Relaxed structures from a DFT study of the fcc Ir(111) / 4 atomic planes of rock-salt TaC(001) / fcc Ir(111) junction

They can include metastable forms and reference structures, such as a clean host or a free molecule. Learned potentials proposed many of the starting structures, and made any amorphous part.

The stack (C40Ir146Ta40), relaxed in r2SCAN under constraints:
226
Lattice="9.8609 0 0 0.2514 9.856 0 0 0 43" pbc="T T F"
Ir 8.32 0.42 6.5
Ir 1.105 1.077 6.5
Ir 3.752 1.735 6.5
Ir 6.398 2.392 6.5
Ir 9.044 3.049 6.5
Ir 1.83 3.706 6.5
Ir 4.476 4.363 6.5
Ir 7.123 5.02 6.5
Ir 9.769 5.677 6.5
Ir 2.554 6.334 6.5
Ir 5.201 6.991 6.5
Ir 7.847 7.648 6.5
Ir 0.632 8.305 6.5
Ir 3.279 8.962 6.5
Ir 5.925 9.619 6.5
Ir 4.155 0.205 8.713
Ir 6.801 0.862 8.713
Ir 9.447 1.519 8.713
Ir 2.233 2.176 8.713
Ir 4.879 2.833 8.713
Ir 7.525 3.49 8.713
Ir 0.311 4.147 8.713
Ir 2.957 4.804 8.713
Ir 5.603 5.461 8.713
Ir 8.25 6.119 8.713
Ir 1.035 6.776 8.713
Ir 3.682 7.433 8.713
Ir 6.328 8.09 8.713
Ir 8.974 8.747 8.713
Ir 1.76 9.404 8.713
Ir 2.642 0.642 10.885
Ir 5.299 1.312 10.909
Ir 7.923 1.956 10.933
Ir 0.697 2.613 10.869
Ir 3.377 3.273 10.897
Ir 6.02 3.938 10.917
Ir 8.649 4.594 10.931
Ir 1.423 5.239 10.868
Ir 4.109 5.909 10.893
Ir 6.742 6.56 10.935
Ir 9.364 7.215 10.925
Ir 2.155 7.869 10.874
Ir 4.838 8.542 10.896
Ir 10.082 9.836 10.895
Ir 7.452 9.181 10.951
Ir 1.084 1.106 13.028
Ir 1.809 3.724 13.025
Ir 2.555 6.328 13.011
Ir 3.309 8.954 13.029
Ir 3.79 1.729 13.093
Ir 6.409 2.418 13.147
Ir 4.525 4.377 13.109
Ir 5.247 7.029 13.122
Ir 0.633 8.313 13.096
Ir 8.333 0.413 13.196
Ir 9.074 3.043 13.165
Ir 7.136 5.032 13.177
Ir 9.8 5.684 13.163
Ir 7.863 7.644 13.222
Ir 5.941 9.666 13.185
Ir 2.219 2.194 15.116
Ir 2.959 4.814 15.12
Ir 1.761 9.44 15.138
Ir 3.682 7.426 15.159
Ir 7.467 3.496 15.348
Ir 4.025 0.209 15.428
Ir 6.733 0.965 15.44
Ir 1.167 6.825 15.365
Ir 9.481 1.459 15.488
Ir 4.782 2.872 15.507
Ir 0.419 4.149 15.483
Ir 5.566 5.545 15.517
Ir 8.278 6 15.486
Ir 9.029 8.612 15.537
Ir 6.258 8.231 15.554
C 3.073 0.102 17.531
C 2.21 6.984 17.523
C 0.105 1.105 17.591
C 7.037 2.044 17.58
C 4.113 3.045 17.576
C 1.156 4.035 17.562
C 8.089 5.054 17.578
C 5.168 5.971 17.624
Ta 4.249 8.014 17.649
C 9.141 8.019 17.637
Ta 1.265 8.922 17.65
C 6.237 8.919 17.646
Ta 7.995 0.136 17.697
Ta 5.081 1.103 17.695
Ta 9.004 3.069 17.69
Ta 6.115 4.004 17.716
Ta 3.186 5.045 17.744
Ta 0.198 5.971 17.677
Ta 7.148 6.963 17.73
Ta 2.088 2.054 17.753
Ta 3.046 0.08 19.882
C 7.968 0.093 19.887
Ta 0.11 1.086 19.889
C 5.039 1.073 19.9
C 2.11 2.067 19.879
Ta 7.034 2.057 19.922
Ta 4.106 3.045 19.889
C 9.032 3.054 19.872
Ta 1.165 4.039 19.875
C 6.1 4.034 19.896
C 3.163 5.013 19.891
Ta 8.096 5.034 19.921
C 0.234 6.013 19.873
Ta 5.165 6.002 19.902
Ta 2.229 6.992 19.867
C 7.163 6.995 19.899
C 4.224 7.967 19.874
Ta 9.16 7.994 19.891
Ta 6.218 8.95 19.892
C 1.296 8.969 19.852
C 3.043 0.087 22.097
Ta 7.954 0.089 22.119
C 0.102 1.076 22.137
Ta 2.11 2.067 22.057
C 7.037 2.066 22.135
Ta 9.049 3.064 22.079
C 1.168 4.036 22.149
Ta 6.094 4.028 22.118
Ta 3.162 5.02 22.098
Ta 0.248 6.008 22.105
C 5.165 6.003 22.146
Ta 7.152 7.009 22.123
Ta 4.222 7.969 22.127
Ta 1.293 8.944 22.082
Ta 5.037 1.075 22.154
C 4.107 3.044 22.174
C 8.102 5.032 22.151
C 2.231 6.988 22.155
C 9.155 7.979 22.156
C 6.211 8.966 22.2
C 9.048 3.067 24.248
Ta 2.959 0.097 24.262
C 7.956 0.088 24.282
C 2.099 2.067 24.268
Ta 7.116 2.105 24.337
C 6.119 4.049 24.277
C 3.156 4.989 24.283
C 0.239 6.012 24.277
C 7.161 7.017 24.287
C 1.274 8.952 24.264
Ta 0.083 1.079 24.361
C 5.056 1.118 24.38
Ta 1.144 4.01 24.407
Ta 8.145 5.052 24.38
Ta 5.209 5.985 24.357
Ta 2.214 6.979 24.434
C 4.204 7.938 24.368
Ta 9.164 7.988 24.389
Ta 4.093 3.039 24.459
Ta 6.191 8.98 24.496
Ir 7.902 0.097 26.296
Ir 1.906 1.877 26.304
Ir 8.966 3.043 26.274
Ir 6.325 4.305 26.287
Ir 2.951 4.672 26.306
Ir 0.383 6.072 26.301
Ir 7.19 7.093 26.298
Ir 1.295 9.069 26.297
Ir 5.558 1.633 26.377
Ir 4.075 7.157 26.37
Ir 4.024 9.7 26.646
Ir 7.439 1.57 28.47
Ir 0.244 2.257 28.546
Ir 8.145 4.195 28.523
Ir 0.967 4.879 28.542
Ir 6.222 6.132 28.546
Ir 8.87 6.815 28.507
Ir 1.631 7.489 28.497
Ir 6.989 8.76 28.526
Ir 9.618 9.456 28.532
Ir 2.105 0.304 28.565
Ir 2.856 2.97 28.555
Ir 5.494 3.476 28.588
Ir 3.606 5.573 28.601
Ir 4.794 0.901 28.727
Ir 4.33 8.155 28.701
Ir 9.294 5.299 30.739
Ir 10.018 7.924 30.746
Ir 7.851 0.05 30.761
Ir 0.617 0.7 30.764
Ir 3.267 1.383 30.799
Ir 5.947 2.014 30.806
Ir 8.573 2.679 30.756
Ir 1.354 3.326 30.77
Ir 4.01 4.005 30.776
Ir 6.65 4.626 30.776
Ir 2.074 5.96 30.765
Ir 4.752 6.612 30.809
Ir 7.377 7.259 30.772
Ir 2.791 8.59 30.787
Ir 5.492 9.229 30.817
Ir 6.329 0.487 32.965
Ir 8.975 1.144 32.965
Ir 1.761 1.801 32.965
Ir 4.407 2.459 32.965
Ir 7.053 3.116 32.965
Ir 9.7 3.773 32.965
Ir 2.485 4.43 32.965
Ir 5.131 5.087 32.965
Ir 7.778 5.744 32.965
Ir 0.563 6.401 32.965
Ir 3.209 7.058 32.965
Ir 5.856 7.715 32.965
Ir 8.502 8.372 32.965
Ir 1.288 9.029 32.965
Ir 3.934 9.686 32.965
Ir 2.163 0.272 35.178
Ir 4.81 0.929 35.178
Ir 7.456 1.586 35.178
Ir 0.242 2.243 35.178
Ir 2.888 2.9 35.178
Ir 5.534 3.557 35.178
Ir 8.181 4.214 35.178
Ir 0.966 4.871 35.178
Ir 3.612 5.528 35.178
Ir 6.259 6.185 35.178
Ir 8.905 6.843 35.178
Ir 1.69 7.5 35.178
Ir 4.337 8.157 35.178
Ir 6.983 8.814 35.178
Ir 9.629 9.471 35.178

The stack (C40Ir149Ta40), relaxed in r2SCAN under constraints:
229
Lattice="9.8609 0 0 0.2514 9.856 0 0 0 43" pbc="T T F"
Ir 8.32 0.42 6.5
Ir 1.105 1.077 6.5
Ir 3.752 1.735 6.5
Ir 6.398 2.392 6.5
Ir 9.044 3.049 6.5
Ir 1.83 3.706 6.5
Ir 4.476 4.363 6.5
Ir 7.123 5.02 6.5
Ir 9.769 5.677 6.5
Ir 2.554 6.334 6.5
Ir 5.201 6.991 6.5
Ir 7.847 7.648 6.5
Ir 0.632 8.305 6.5
Ir 3.279 8.962 6.5
Ir 5.925 9.619 6.5
Ir 4.155 0.205 8.713
Ir 6.801 0.862 8.713
Ir 9.447 1.519 8.713
Ir 2.233 2.176 8.713
Ir 4.879 2.833 8.713
Ir 7.525 3.49 8.713
Ir 0.311 4.147 8.713
Ir 2.957 4.804 8.713
Ir 5.603 5.461 8.713
Ir 8.25 6.119 8.713
Ir 1.035 6.776 8.713
Ir 3.682 7.433 8.713
Ir 6.328 8.09 8.713
Ir 8.974 8.747 8.713
Ir 1.76 9.404 8.713
Ir 2.63 0.649 10.881
Ir 5.301 1.315 10.914
Ir 7.93 1.95 10.937
Ir 0.705 2.61 10.892
Ir 3.368 3.257 10.901
Ir 6.012 3.938 10.903
Ir 8.652 4.582 10.927
Ir 1.427 5.232 10.873
Ir 4.098 5.903 10.891
Ir 6.743 6.567 10.911
Ir 9.371 7.22 10.922
Ir 2.149 7.887 10.857
Ir 4.834 8.545 10.893
Ir 7.458 9.186 10.936
Ir 10.091 9.847 10.916
Ir 2.526 6.36 12.989
Ir 3.283 8.967 13.01
Ir 1.125 1.114 13.111
Ir 3.76 1.739 13.111
Ir 6.43 2.431 13.142
Ir 1.832 3.677 13.076
Ir 4.503 4.331 13.114
Ir 7.131 5.033 13.124
Ir 9.806 5.663 13.148
Ir 5.255 7.004 13.089
Ir 0.664 8.321 13.141
Ir 5.956 9.67 13.146
Ir 8.343 0.416 13.205
Ir 9.11 3.026 13.168
Ir 7.871 7.659 13.164
Ir 2.917 4.878 15.072
Ir 3.688 7.413 15.099
Ir 4.1 0.177 15.222
Ir 7.515 3.557 15.325
Ir 8.161 6.121 15.331
Ir 1.856 9.477 15.26
Ir 1.16 6.806 15.437
Ir 6.638 1.053 15.498
Ir 9.482 1.418 15.48
Ir 0.385 4.069 15.474
Ir 5.525 5.446 15.482
Ir 6.304 8.193 15.499
Ir 9.038 8.604 15.473
Ir 4.426 2.817 15.56
C 3.068 9.729 17.301
Ta 1.866 1.831 17.388
C 0.955 3.834 17.504
C 1.981 6.767 17.51
Ta 4.866 0.879 17.618
C 9.736 0.914 17.556
C 6.816 1.807 17.589
C 3.886 2.825 17.552
Ta 8.795 2.878 17.624
Ta 5.941 3.807 17.623
C 7.873 4.799 17.616
C 4.961 5.776 17.553
Ta 9.812 5.781 17.621
C 8.923 7.795 17.584
Ta 1.033 8.689 17.607
C 6.025 8.705 17.615
Ta 7.989 9.731 17.631
Ta 2.968 4.827 17.651
Ta 6.939 6.721 17.678
Ta 4.052 7.799 17.665
C 1.887 1.838 19.643
C 4.815 0.847 19.814
Ta 9.756 0.87 19.779
Ta 3.88 2.82 19.763
C 8.816 2.829 19.826
Ta 0.959 3.813 19.769
C 5.878 3.808 19.83
C 2.945 4.8 19.799
C 9.871 5.786 19.823
Ta 1.997 6.773 19.82
C 4.007 7.746 19.816
C 1.072 8.75 19.796
Ta 3.066 9.728 19.776
C 8.008 9.726 19.838
Ta 6.813 1.824 19.91
Ta 7.876 4.8 19.934
Ta 4.941 5.778 19.85
C 6.942 6.766 19.865
Ta 8.938 7.772 19.876
Ta 6.017 8.727 19.883
Ta 1.888 1.832 21.933
C 9.753 0.849 22.047
Ta 4.813 0.862 22.043
C 3.879 2.829 22.034
C 0.95 3.805 22.037
Ta 2.946 4.802 21.975
Ta 3.998 7.775 22.009
Ta 1.066 8.722 22.016
C 3.067 9.729 22.021
C 6.817 1.842 22.08
Ta 8.821 2.819 22.058
Ta 5.87 3.804 22.077
C 7.872 4.788 22.105
C 4.941 5.785 22.091
Ta 9.877 5.763 22.059
C 2.008 6.765 22.058
Ta 6.939 6.769 22.094
C 8.937 7.747 22.105
C 6.004 8.746 22.11
Ta 8.007 9.725 22.086
C 1.891 1.841 24.085
Ta 6.812 1.829 24.21
C 4.801 0.878 24.334
Ta 9.829 0.876 24.285
Ta 3.813 2.825 24.264
Ta 0.98 3.751 24.286
C 2.937 4.83 24.307
Ta 7.917 4.82 24.256
Ta 4.893 5.742 24.294
C 9.89 5.735 24.318
Ta 2.004 6.749 24.263
C 3.981 7.801 24.296
Ta 8.969 7.797 24.325
C 1.091 8.7 24.304
Ta 5.948 8.69 24.317
Ta 3.056 9.786 24.252
C 8.832 2.806 24.38
C 5.846 3.803 24.387
C 6.921 6.759 24.44
C 8.037 9.733 24.413
Ir 4.261 1.185 26.419
Ir 0.356 5.271 26.438
Ir 1.05 7.946 26.435
Ir 3.802 8.36 26.411
Ir 9.501 2.561 26.46
Ir 5.078 3.836 26.454
Ir 3.11 5.703 26.468
Ir 8.919 9.756 26.499
Ir 1.619 0.587 26.646
Ir 2.366 3.164 26.649
Ir 5.771 6.508 26.653
Ir 6.892 1.885 26.846
Ir 7.621 4.49 26.845
Ir 8.296 7.122 26.773
Ir 6.399 9.132 26.841
Ir 0.03 1.02 28.82
Ir 2.703 1.661 28.826
Ir 0.765 3.657 28.8
Ir 3.433 4.274 28.833
Ir 1.504 6.28 28.761
Ir 4.144 6.886 28.791
Ir 9.436 8.241 28.849
Ir 2.227 8.891 28.796
Ir 5.322 2.333 28.865
Ir 8.026 2.968 28.95
Ir 6.053 4.973 28.893
Ir 8.744 5.596 28.92
Ir 4.84 9.54 28.861
Ir 7.292 0.364 28.952
Ir 6.792 7.606 28.961
Ir 1.189 2.109 31.048
Ir 1.915 4.746 31.036
Ir 2.635 7.366 31.025
Ir 0.718 9.332 31.047
Ir 3.094 0.13 31.056
Ir 5.733 0.793 31.079
Ir 8.415 1.459 31.107
Ir 3.819 2.76 31.065
Ir 6.464 3.429 31.082
Ir 9.142 4.086 31.096
Ir 4.535 5.387 31.066
Ir 7.202 6.054 31.094
Ir 9.866 6.712 31.065
Ir 5.252 8.014 31.081
Ir 7.937 8.685 31.104
Ir 1.588 0.579 33.262
Ir 4.234 1.236 33.262
Ir 6.88 1.894 33.262
Ir 9.527 2.551 33.262
Ir 2.312 3.208 33.262
Ir 4.959 3.865 33.262
Ir 7.605 4.522 33.262
Ir 0.39 5.179 33.262
Ir 3.037 5.836 33.262
Ir 5.683 6.493 33.262
Ir 8.329 7.15 33.262
Ir 1.115 7.807 33.262
Ir 3.761 8.464 33.262
Ir 6.407 9.121 33.262
Ir 9.054 9.778 33.262
Ir 7.283 0.364 35.475
Ir 0.069 1.021 35.475
Ir 2.715 1.678 35.475
Ir 5.361 2.335 35.475
Ir 8.008 2.992 35.475
Ir 0.793 3.649 35.475
Ir 3.439 4.306 35.475
Ir 6.086 4.963 35.475
Ir 8.732 5.62 35.475
Ir 1.518 6.278 35.475
Ir 4.164 6.935 35.475
Ir 6.81 7.592 35.475
Ir 9.457 8.249 35.475
Ir 2.242 8.906 35.475
Ir 4.888 9.563 35.475

One of the parted halves (Ir75), relaxed in r2SCAN with the first 30 atoms held:
75
Lattice="9.8609 0 0 0.2514 9.856 0 0 0 43" pbc="T T F"
Ir 8.32 0.42 6.5
Ir 1.105 1.077 6.5
Ir 3.752 1.735 6.5
Ir 6.398 2.392 6.5
Ir 9.044 3.049 6.5
Ir 1.83 3.706 6.5
Ir 4.476 4.363 6.5
Ir 7.123 5.02 6.5
Ir 9.769 5.677 6.5
Ir 2.554 6.334 6.5
Ir 5.201 6.991 6.5
Ir 7.847 7.648 6.5
Ir 0.632 8.305 6.5
Ir 3.279 8.962 6.5
Ir 5.925 9.619 6.5
Ir 4.155 0.205 8.713
Ir 6.801 0.862 8.713
Ir 9.447 1.519 8.713
Ir 2.233 2.176 8.713
Ir 4.879 2.833 8.713
Ir 7.525 3.49 8.713
Ir 0.311 4.147 8.713
Ir 2.957 4.804 8.713
Ir 5.603 5.461 8.713
Ir 8.25 6.119 8.713
Ir 1.035 6.776 8.713
Ir 3.682 7.433 8.713
Ir 6.328 8.09 8.713
Ir 8.974 8.747 8.713
Ir 1.76 9.404 8.713
Ir 2.636 0.645 10.913
Ir 5.283 1.301 10.913
Ir 7.929 1.958 10.913
Ir 0.714 2.616 10.913
Ir 3.361 3.273 10.913
Ir 6.007 3.93 10.913
Ir 8.653 4.587 10.913
Ir 1.439 5.244 10.913
Ir 4.085 5.901 10.913
Ir 6.731 6.558 10.913
Ir 9.378 7.215 10.913
Ir 2.163 7.872 10.913
Ir 4.809 8.529 10.913
Ir 7.456 9.186 10.914
Ir 10.102 9.843 10.913
Ir 8.333 0.428 13.124
Ir 1.118 1.085 13.124
Ir 3.764 1.742 13.125
Ir 6.41 2.399 13.124
Ir 9.056 3.056 13.124
Ir 1.842 3.713 13.124
Ir 4.488 4.37 13.124
Ir 7.134 5.027 13.123
Ir 9.781 5.684 13.124
Ir 2.566 6.341 13.124
Ir 5.213 6.998 13.124
Ir 7.859 7.655 13.125
Ir 0.644 8.312 13.124
Ir 3.291 8.969 13.124
Ir 5.937 9.626 13.124
Ir 4.17 0.21 15.286
Ir 6.816 0.869 15.286
Ir 9.463 1.525 15.287
Ir 2.248 2.183 15.287
Ir 4.895 2.839 15.287
Ir 7.54 3.497 15.286
Ir 0.326 4.153 15.286
Ir 2.972 4.811 15.286
Ir 5.619 5.468 15.286
Ir 8.265 6.124 15.286
Ir 1.05 6.782 15.286
Ir 3.696 7.439 15.286
Ir 6.342 8.097 15.287
Ir 8.99 8.753 15.287
Ir 1.775 9.41 15.286

One of the parted halves (C40Ir75Ta40), relaxed in r2SCAN with the first 30 atoms held:
155
Lattice="9.8609 0 0 0.2514 9.856 0 0 0 43" pbc="T T F"
Ir 0.588 0.467 32.92
Ir 3.234 1.124 32.92
Ir 5.88 1.781 32.92
Ir 8.527 2.438 32.92
Ir 1.312 3.095 32.92
Ir 3.958 3.753 32.92
Ir 6.605 4.41 32.92
Ir 9.251 5.067 32.92
Ir 2.037 5.724 32.92
Ir 4.683 6.381 32.92
Ir 7.329 7.038 32.92
Ir 9.976 7.695 32.92
Ir 2.761 8.352 32.92
Ir 5.407 9.009 32.92
Ir 8.054 9.666 32.92
Ir 6.283 0.252 35.133
Ir 8.929 0.909 35.133
Ir 1.715 1.566 35.133
Ir 4.361 2.223 35.133
Ir 7.008 2.88 35.133
Ir 9.654 3.537 35.133
Ir 2.439 4.194 35.133
Ir 5.086 4.851 35.133
Ir 7.732 5.508 35.133
Ir 0.517 6.165 35.133
Ir 3.164 6.822 35.133
Ir 5.81 7.479 35.133
Ir 8.456 8.137 35.133
Ir 1.242 8.794 35.133
Ir 3.888 9.451 35.133
C 2.578 0.451 17.149
C 9.504 1.437 17.139
C 6.568 2.421 17.149
C 3.639 3.409 17.147
C 0.707 4.392 17.127
C 7.625 5.376 17.135
C 1.772 7.353 17.133
C 8.689 8.337 17.127
C 5.758 9.319 17.15
C 4.699 6.365 17.158
Ta 8.563 3.405 17.345
Ta 9.629 6.365 17.32
Ta 0.834 9.324 17.345
Ta 7.503 0.448 17.352
Ta 4.573 1.436 17.352
Ta 1.643 2.425 17.351
Ta 5.634 4.395 17.362
Ta 2.706 5.38 17.356
Ta 6.691 7.35 17.357
Ta 3.762 8.334 17.363
C 7.503 0.454 19.434
C 4.573 1.437 19.43
C 1.641 2.419 19.434
C 8.567 3.409 19.426
C 5.633 4.396 19.448
C 2.704 5.377 19.439
C 9.629 6.364 19.386
C 6.693 7.353 19.441
C 3.765 8.334 19.448
C 0.83 9.319 19.426
Ta 2.576 0.454 19.49
Ta 9.502 1.435 19.482
Ta 6.568 2.421 19.491
Ta 3.641 3.406 19.496
Ta 0.7 4.39 19.468
Ta 7.638 5.381 19.475
Ta 4.699 6.364 19.521
Ta 1.759 7.349 19.474
Ta 8.697 8.338 19.468
Ta 5.757 9.322 19.5
Ta 7.5 0.43 21.64
Ta 1.645 2.439 21.641
Ta 8.557 3.392 21.62
Ta 9.629 6.367 21.571
Ta 0.837 9.338 21.619
C 2.576 0.454 21.742
Ta 4.573 1.437 21.654
C 9.502 1.436 21.716
C 6.571 2.418 21.742
C 0.703 4.394 21.701
Ta 5.636 4.384 21.672
Ta 2.698 5.385 21.654
C 7.629 5.37 21.722
Ta 6.703 7.341 21.656
C 1.769 7.359 21.714
Ta 3.76 8.345 21.674
C 8.693 8.336 21.712
C 3.637 3.415 21.759
C 4.699 6.365 21.761
C 5.759 9.314 21.758
C 9.628 6.366 23.749
C 7.523 0.408 23.926
C 4.574 1.432 23.89
Ta 9.494 1.434 23.91
C 1.617 2.466 23.924
C 8.571 3.367 23.933
Ta 0.681 4.457 23.913
Ta 7.709 5.383 23.944
Ta 1.688 7.347 23.921
Ta 8.715 8.276 23.949
C 0.824 9.364 23.933
Ta 2.553 0.423 23.973
Ta 6.588 2.45 23.976
Ta 3.582 3.346 24.012
C 5.667 4.389 23.994
C 2.681 5.397 23.955
Ta 4.707 6.359 23.955
C 6.717 7.33 23.962
C 3.726 8.336 23.999
Ta 5.816 9.372 23.999
Ir 0.679 0.315 26.075
Ir 8.471 2.583 26.079
Ir 1.349 2.988 26.054
Ir 6.478 4.397 26.119
Ir 2.084 5.677 26.053
Ir 7.316 7.067 26.075
Ir 2.9 8.325 26.108
Ir 8.03 9.772 26.07
Ir 9.303 5.072 26.301
Ir 10.042 7.643 26.303
Ir 3.275 1.127 26.405
Ir 5.835 1.761 26.401
Ir 3.96 3.746 26.5
Ir 4.698 6.371 26.508
Ir 5.419 8.997 26.495
Ir 8.916 0.914 28.406
Ir 8.428 8.142 28.442
Ir 1.686 1.52 28.477
Ir 6.986 2.877 28.496
Ir 9.645 3.521 28.455
Ir 2.394 4.176 28.521
Ir 7.694 5.511 28.461
Ir 0.511 6.146 28.485
Ir 3.13 6.822 28.532
Ir 1.236 8.758 28.486
Ir 6.291 0.233 28.571
Ir 4.351 2.229 28.627
Ir 5.096 4.847 28.612
Ir 5.825 7.456 28.611
Ir 3.856 9.452 28.58
Ir 2.08 0.017 30.732
Ir 7.42 1.344 30.719
Ir 0.183 1.995 30.684
Ir 2.804 2.647 30.742
Ir 8.131 3.963 30.697
Ir 0.895 4.616 30.716
Ir 3.537 5.28 30.738
Ir 8.853 6.596 30.699
Ir 1.621 7.246 30.729
Ir 4.269 7.914 30.746
Ir 6.949 8.573 30.749
Ir 9.577 9.231 30.688
Ir 4.759 0.683 30.758
Ir 5.494 3.317 30.764
Ir 6.221 5.943 30.766

One of the parted halves (C40Ir70Ta40), relaxed in r2SCAN with the first 30 atoms held:
150
Lattice="9.8609 0 0 0.2514 9.856 0 0 0 43" pbc="T T F"
Ir 8.32 0.42 6.5
Ir 1.105 1.077 6.5
Ir 3.752 1.735 6.5
Ir 6.398 2.392 6.5
Ir 9.044 3.049 6.5
Ir 1.83 3.706 6.5
Ir 4.476 4.363 6.5
Ir 7.123 5.02 6.5
Ir 9.769 5.677 6.5
Ir 2.554 6.334 6.5
Ir 5.201 6.991 6.5
Ir 7.847 7.648 6.5
Ir 0.632 8.305 6.5
Ir 3.279 8.962 6.5
Ir 5.925 9.619 6.5
Ir 4.155 0.205 8.713
Ir 6.801 0.862 8.713
Ir 9.447 1.519 8.713
Ir 2.233 2.176 8.713
Ir 4.879 2.833 8.713
Ir 7.525 3.49 8.713
Ir 0.311 4.147 8.713
Ir 2.957 4.804 8.713
Ir 5.603 5.461 8.713
Ir 8.25 6.119 8.713
Ir 1.035 6.776 8.713
Ir 3.682 7.433 8.713
Ir 6.328 8.09 8.713
Ir 8.974 8.747 8.713
Ir 1.76 9.404 8.713
Ir 2.63 0.646 10.908
Ir 5.258 1.313 10.873
Ir 7.936 1.956 10.915
Ir 0.719 2.616 10.943
Ir 3.357 3.281 10.897
Ir 5.997 3.92 10.873
Ir 8.659 4.59 10.906
Ir 1.441 5.244 10.932
Ir 4.086 5.921 10.884
Ir 6.736 6.541 10.874
Ir 9.385 7.229 10.923
Ir 2.158 7.87 10.91
Ir 4.789 8.558 10.886
Ir 7.465 9.178 10.899
Ir 10.106 9.851 10.939
Ir 6.41 2.398 13.011
Ir 7.121 5.01 13.032
Ir 5.239 7.045 13.015
Ir 5.943 9.646 13.001
Ir 3.785 1.765 13.127
Ir 4.52 4.418 13.101
Ir 9.757 5.664 13.142
Ir 2.601 6.335 13.114
Ir 7.858 7.615 13.122
Ir 3.286 8.963 13.149
Ir 8.364 0.4 13.151
Ir 1.137 1.084 13.188
Ir 9.096 3.043 13.179
Ir 1.883 3.724 13.164
Ir 0.631 8.294 13.174
Ir 2.874 0.581 15.34
Ir 9.429 1.559 15.347
Ir 3.8 3.342 15.342
Ir 0.519 4.383 15.327
Ir 7.867 5.763 15.337
Ir 4.744 6.212 15.344
Ir 2.13 7.615 15.324
Ir 8.766 8.642 15.341
Ir 6.744 2.541 15.447
Ir 5.931 9.448 15.454
Ta 4.735 1.542 17.242
Ta 1.768 2.538 17.188
Ta 8.666 3.52 17.236
Ta 5.78 4.493 17.2
Ta 2.821 5.491 17.175
Ta 9.79 6.502 17.188
Ta 6.827 7.486 17.2
Ta 3.937 8.462 17.205
Ta 0.974 9.454 17.194
Ta 7.612 0.582 17.257
C 0.833 4.514 17.333
C 1.915 7.476 17.335
C 2.723 0.572 17.369
C 9.631 1.557 17.373
C 3.77 3.512 17.368
C 7.759 5.509 17.364
C 4.843 6.474 17.365
C 8.834 8.47 17.369
C 6.695 2.537 17.486
C 5.903 9.441 17.494
C 1.776 2.544 19.445
C 2.837 5.501 19.437
C 9.767 6.487 19.441
C 0.967 9.443 19.448
Ta 2.714 0.569 19.546
C 7.646 0.57 19.504
C 4.704 1.558 19.497
Ta 3.77 3.53 19.54
C 8.704 3.53 19.478
Ta 0.835 4.517 19.525
C 5.768 4.517 19.471
Ta 7.768 5.504 19.546
Ta 4.834 6.48 19.538
Ta 1.911 7.472 19.523
C 6.836 7.467 19.473
C 3.898 8.454 19.468
Ta 8.834 8.456 19.548
Ta 9.64 1.561 19.554
Ta 6.7 2.544 19.598
Ta 5.897 9.437 19.595
Ta 1.776 2.543 21.725
Ta 8.706 3.531 21.738
Ta 5.771 4.516 21.743
Ta 2.835 5.499 21.72
Ta 9.77 6.487 21.719
C 1.902 7.47 21.749
Ta 6.833 7.47 21.745
Ta 3.898 8.455 21.739
Ta 0.968 9.441 21.726
C 2.712 0.571 21.766
Ta 7.645 0.572 21.755
Ta 4.707 1.557 21.754
C 9.642 1.558 21.769
C 6.708 2.544 21.806
C 3.773 3.53 21.765
C 0.843 4.515 21.751
C 7.77 5.5 21.767
C 4.835 6.486 21.765
C 8.831 8.456 21.768
C 5.897 9.441 21.806
Ta 0.841 4.514 23.843
Ta 1.903 7.472 23.843
Ta 2.711 0.573 23.856
Ta 9.642 1.557 23.857
Ta 6.708 2.545 23.881
Ta 3.772 3.53 23.855
Ta 7.771 5.502 23.857
Ta 4.834 6.484 23.857
Ta 8.833 8.456 23.857
Ta 5.896 9.44 23.883
C 2.837 5.5 24.048
C 9.769 6.486 24.049
C 7.647 0.57 24.085
C 4.706 1.559 24.082
C 1.776 2.545 24.054
C 8.708 3.532 24.069
C 5.769 4.517 24.071
C 6.835 7.469 24.073
C 3.897 8.454 24.068
C 0.969 9.442 24.055

One of the parted halves (Ir75), relaxed in r2SCAN with the first 30 atoms held:
75
Lattice="9.8609 0 0 0.2514 9.856 0 0 0 43" pbc="T T F"
Ir 0.588 0.467 32.92
Ir 3.234 1.124 32.92
Ir 5.88 1.781 32.92
Ir 8.527 2.438 32.92
Ir 1.312 3.095 32.92
Ir 3.958 3.753 32.92
Ir 6.605 4.41 32.92
Ir 9.251 5.067 32.92
Ir 2.037 5.724 32.92
Ir 4.683 6.381 32.92
Ir 7.329 7.038 32.92
Ir 9.976 7.695 32.92
Ir 2.761 8.352 32.92
Ir 5.407 9.009 32.92
Ir 8.054 9.666 32.92
Ir 6.283 0.252 35.133
Ir 8.929 0.909 35.133
Ir 1.715 1.566 35.133
Ir 4.361 2.223 35.133
Ir 7.008 2.88 35.133
Ir 9.654 3.537 35.133
Ir 2.439 4.194 35.133
Ir 5.086 4.851 35.133
Ir 7.732 5.508 35.133
Ir 0.517 6.165 35.133
Ir 3.164 6.822 35.133
Ir 5.81 7.479 35.133
Ir 8.456 8.137 35.133
Ir 1.242 8.794 35.133
Ir 3.888 9.451 35.133
Ir 0.576 0.459 26.347
Ir 3.222 1.116 26.347
Ir 5.868 1.773 26.347
Ir 8.514 2.43 26.347
Ir 1.3 3.087 26.347
Ir 3.947 3.744 26.347
Ir 6.592 4.401 26.347
Ir 9.24 5.058 26.347
Ir 2.024 5.716 26.346
Ir 4.671 6.372 26.347
Ir 7.317 7.03 26.347
Ir 9.963 7.686 26.348
Ir 2.748 8.344 26.346
Ir 5.395 9 26.347
Ir 8.042 9.658 26.347
Ir 6.273 0.243 28.509
Ir 8.92 0.9 28.509
Ir 1.705 1.557 28.509
Ir 4.352 2.214 28.509
Ir 6.998 2.871 28.509
Ir 9.644 3.528 28.509
Ir 2.43 4.186 28.509
Ir 5.076 4.843 28.51
Ir 7.723 5.499 28.509
Ir 0.508 6.156 28.509
Ir 3.154 6.814 28.508
Ir 5.801 7.471 28.509
Ir 8.447 8.128 28.51
Ir 1.232 8.785 28.509
Ir 3.878 9.442 28.509
Ir 2.107 0.027 30.72
Ir 4.754 0.684 30.72
Ir 7.4 1.341 30.72
Ir 0.186 1.998 30.72
Ir 2.832 2.655 30.72
Ir 5.478 3.312 30.72
Ir 8.124 3.969 30.72
Ir 0.91 4.626 30.72
Ir 3.556 5.284 30.72
Ir 6.202 5.941 30.72
Ir 8.849 6.597 30.72
Ir 1.634 7.255 30.72
Ir 4.28 7.912 30.719
Ir 6.927 8.569 30.72
Ir 9.573 9.226 30.72
